Relaxed structures from a DFT study of an adlayer of CO on Si-terminated tetragonal WSi2(112)

They can include metastable forms and reference structures, such as a clean host or a free molecule. Learned potentials proposed many of the starting structures, and made any amorphous part.

A slab (C18O18Si60W24), relaxed in rev-vdW-DF2 with the first 48 atoms held:
120
Lattice="12.8777 0 0 -3.2607 9.6582 0 0 0 25" pbc="T T F"
Si 3.079 3.092 6
Si 9.518 3.092 6
Si -0.154 6.311 6
Si 6.285 6.311 6
Si 3.051 9.531 6
Si 9.49 9.531 6
Si 5.51 2.3 6.67
Si 11.949 2.3 6.67
Si 2.276 5.519 6.67
Si 8.715 5.519 6.67
Si -0.957 8.739 6.67
Si 5.482 8.739 6.67
W 1.479 1.485 7.322
W 7.918 1.485 7.322
W 4.685 4.705 7.322
W 11.124 4.705 7.322
W 1.451 7.924 7.322
W 7.89 7.924 7.322
Si 3.887 0.671 7.973
Si 10.326 0.671 7.973
Si 0.654 3.89 7.973
Si 7.093 3.89 7.973
Si 3.86 7.109 7.973
Si 10.299 7.109 7.973
Si 3.085 3.098 8.643
Si 9.524 3.098 8.643
Si -0.148 6.317 8.643
Si 6.29 6.317 8.643
Si 3.057 9.537 8.643
Si 9.496 9.537 8.643
W 5.493 2.283 9.294
W 11.932 2.283 9.294
W 2.26 5.503 9.294
W 8.699 5.503 9.294
W -0.973 8.722 9.294
W 5.465 8.722 9.294
Si 1.462 1.468 9.946
Si 7.901 1.468 9.946
Si 4.668 4.688 9.946
Si 11.107 4.688 9.946
Si 1.435 7.907 9.946
Si 7.874 7.907 9.946
Si 3.893 0.676 10.616
Si 10.332 0.676 10.616
Si 0.66 3.896 10.616
Si 7.099 3.896 10.616
Si 3.866 7.115 10.616
Si 10.304 7.115 10.616
W -0.167 6.302 11.328
W 6.258 6.338 11.317
W 3.047 9.524 11.291
W 9.487 9.528 11.27
W 3.057 3.087 11.356
W 9.558 3.06 11.358
Si 2.244 5.499 11.913
Si 8.721 5.478 11.933
Si -1.023 8.731 11.927
Si 5.436 8.759 11.868
Si 5.511 2.266 11.973
Si 11.97 2.253 11.957
Si 4.737 4.651 12.549
Si 7.947 7.979 12.53
Si 1.44 7.94 12.626
Si 1.472 1.484 12.659
Si 7.95 1.513 12.67
Si 11.174 4.692 12.66
W 3.851 0.587 13.247
W 7.126 3.917 13.176
W 10.295 7.095 13.33
W 10.35 0.672 13.388
W 0.709 3.926 13.384
W 3.775 7.232 13.46
Si 6.263 0.071 13.802
Si 6.452 6.296 13.832
Si -0.13 6.451 13.85
Si 9.8 3.107 13.97
Si 3.948 2.914 14.185
Si 2.801 5.118 14.392
Si 5.768 8.522 14.505
Si -0.414 1.849 14.58
Si 8.548 5.722 14.608
Si 9.008 8.982 14.555
Si -1.317 9.122 14.618
C 4.988 6.11 14.915
C 2.215 2.952 14.953
C 8.499 3.91 14.988
C 4.068 0.632 15.231
Si 6.008 3.032 15.245
C 0.382 4.748 15.201
C 10.591 6.515 15.228
C 2.986 7.767 15.199
C 9.993 0.992 15.332
C 6.685 1.205 15.37
C 11.257 3.157 15.462
C -0.126 7.794 15.482
O 2.004 2.697 16.123
O 4.873 5.627 16.065
C 8.002 6.635 16.246
O 7.303 0.779 16.314
O 2.704 7.981 16.31
C 8.4 8.217 16.302
C 1.328 0.153 16.449
O 4.198 0.693 16.391
O 8.332 3.604 16.354
O 0.334 4.976 16.351
C 3.035 5.254 16.384
O 10.714 6.271 16.368
C 5.487 8.459 16.38
O 9.864 1.125 16.483
C 0.203 1.314 16.473
O 11.082 3.578 16.541
O 0.237 7.576 16.576
C 7 3.49 16.836
O 7.405 6.172 17.174
O 8.334 8.722 17.39
O -0.264 1.689 17.493
O 2.809 5.048 17.488
O 5.386 8.174 17.479
O -1.625 9.297 17.476
O 6.765 3.437 17.999

A slab (C24O24Si60W24), relaxed in rev-vdW-DF2 with the first 48 atoms held:
132
Lattice="12.8777 0 0 -3.2607 9.6582 0 0 0 25" pbc="T T F"
Si 3.079 3.092 6
Si 9.518 3.092 6
Si -0.154 6.311 6
Si 6.285 6.311 6
Si 3.051 9.531 6
Si 9.49 9.531 6
Si 5.51 2.3 6.67
Si 11.949 2.3 6.67
Si 2.276 5.519 6.67
Si 8.715 5.519 6.67
Si -0.957 8.739 6.67
Si 5.482 8.739 6.67
W 1.479 1.485 7.322
W 7.918 1.485 7.322
W 4.685 4.705 7.322
W 11.124 4.705 7.322
W 1.451 7.924 7.322
W 7.89 7.924 7.322
Si 3.887 0.671 7.973
Si 10.326 0.671 7.973
Si 0.654 3.89 7.973
Si 7.093 3.89 7.973
Si 3.86 7.109 7.973
Si 10.299 7.109 7.973
Si 3.085 3.098 8.643
Si 9.524 3.098 8.643
Si -0.148 6.317 8.643
Si 6.29 6.317 8.643
Si 3.057 9.537 8.643
Si 9.496 9.537 8.643
W 5.493 2.283 9.294
W 11.932 2.283 9.294
W 2.26 5.503 9.294
W 8.699 5.503 9.294
W -0.973 8.722 9.294
W 5.465 8.722 9.294
Si 1.462 1.468 9.946
Si 7.901 1.468 9.946
Si 4.668 4.688 9.946
Si 11.107 4.688 9.946
Si 1.435 7.907 9.946
Si 7.874 7.907 9.946
Si 3.893 0.676 10.616
Si 10.332 0.676 10.616
Si 0.66 3.896 10.616
Si 7.099 3.896 10.616
Si 3.866 7.115 10.616
Si 10.304 7.115 10.616
W 3.072 3.078 11.298
W 9.511 3.079 11.298
W -0.161 6.298 11.298
W 6.278 6.298 11.298
W 3.045 9.517 11.298
W 9.484 9.517 11.298
Si 5.476 2.264 11.978
Si 11.915 2.264 11.979
Si 2.243 5.484 11.978
Si 8.682 5.484 11.978
Si -0.99 8.703 11.978
Si 5.449 8.703 11.978
Si 1.533 1.411 12.568
Si 7.972 1.411 12.569
Si 4.739 4.63 12.569
Si 11.177 4.631 12.569
Si 1.506 7.85 12.569
Si 7.945 7.85 12.569
W 3.973 0.661 13.319
W 10.412 0.66 13.319
W 0.74 3.881 13.319
W 7.178 3.879 13.318
W 3.945 7.099 13.319
W 10.385 7.1 13.319
Si 3.17 3.113 13.894
Si 9.609 3.113 13.891
Si -0.063 6.333 13.894
Si 6.376 6.332 13.892
Si 3.143 9.552 13.893
Si 9.582 9.552 13.893
C 0.746 1.852 14.274
C 7.185 1.85 14.276
C 3.952 5.069 14.275
C 10.39 5.072 14.275
C 0.72 8.289 14.275
C 7.158 8.289 14.275
Si 5.445 1.849 15.131
Si 11.884 1.85 15.128
Si 2.212 5.07 15.131
Si 8.65 5.067 15.13
Si -1.021 8.291 15.129
Si 5.417 8.287 15.13
C 3.563 0.712 15.286
C 10.003 0.709 15.287
C 0.331 3.931 15.287
C 6.769 3.928 15.286
C 3.536 7.148 15.286
C 9.977 7.148 15.288
O 1.488 1.467 15.417
O 7.928 1.464 15.418
O 4.695 4.684 15.418
O 11.133 4.685 15.417
O 1.462 7.904 15.418
O 7.901 7.903 15.418
C 1.029 0.091 15.585
C 7.468 0.088 15.586
C 4.234 3.309 15.587
C 10.674 3.309 15.584
C 1.001 6.529 15.587
C 7.441 6.527 15.585
O 3.526 0.548 16.452
O 9.967 0.541 16.453
O 0.294 3.765 16.452
O 6.733 3.763 16.452
O 3.5 6.982 16.452
O 9.941 6.981 16.453
O 0.453 0.027 16.83
O 6.891 0.024 16.83
O 3.659 3.246 16.832
O 10.098 3.243 16.828
O 0.425 6.467 16.831
O 6.865 6.463 16.83
C 5.962 1.098 16.928
C 12.401 1.101 16.927
C 2.728 4.319 16.928
C 9.168 4.316 16.927
C -0.504 7.542 16.927
C 5.934 7.536 16.927
O 5.607 1.472 17.994
O 12.046 1.476 17.993
O 2.372 4.693 17.994
O 8.813 4.689 17.994
O -0.858 7.919 17.993
O 5.58 7.911 17.994
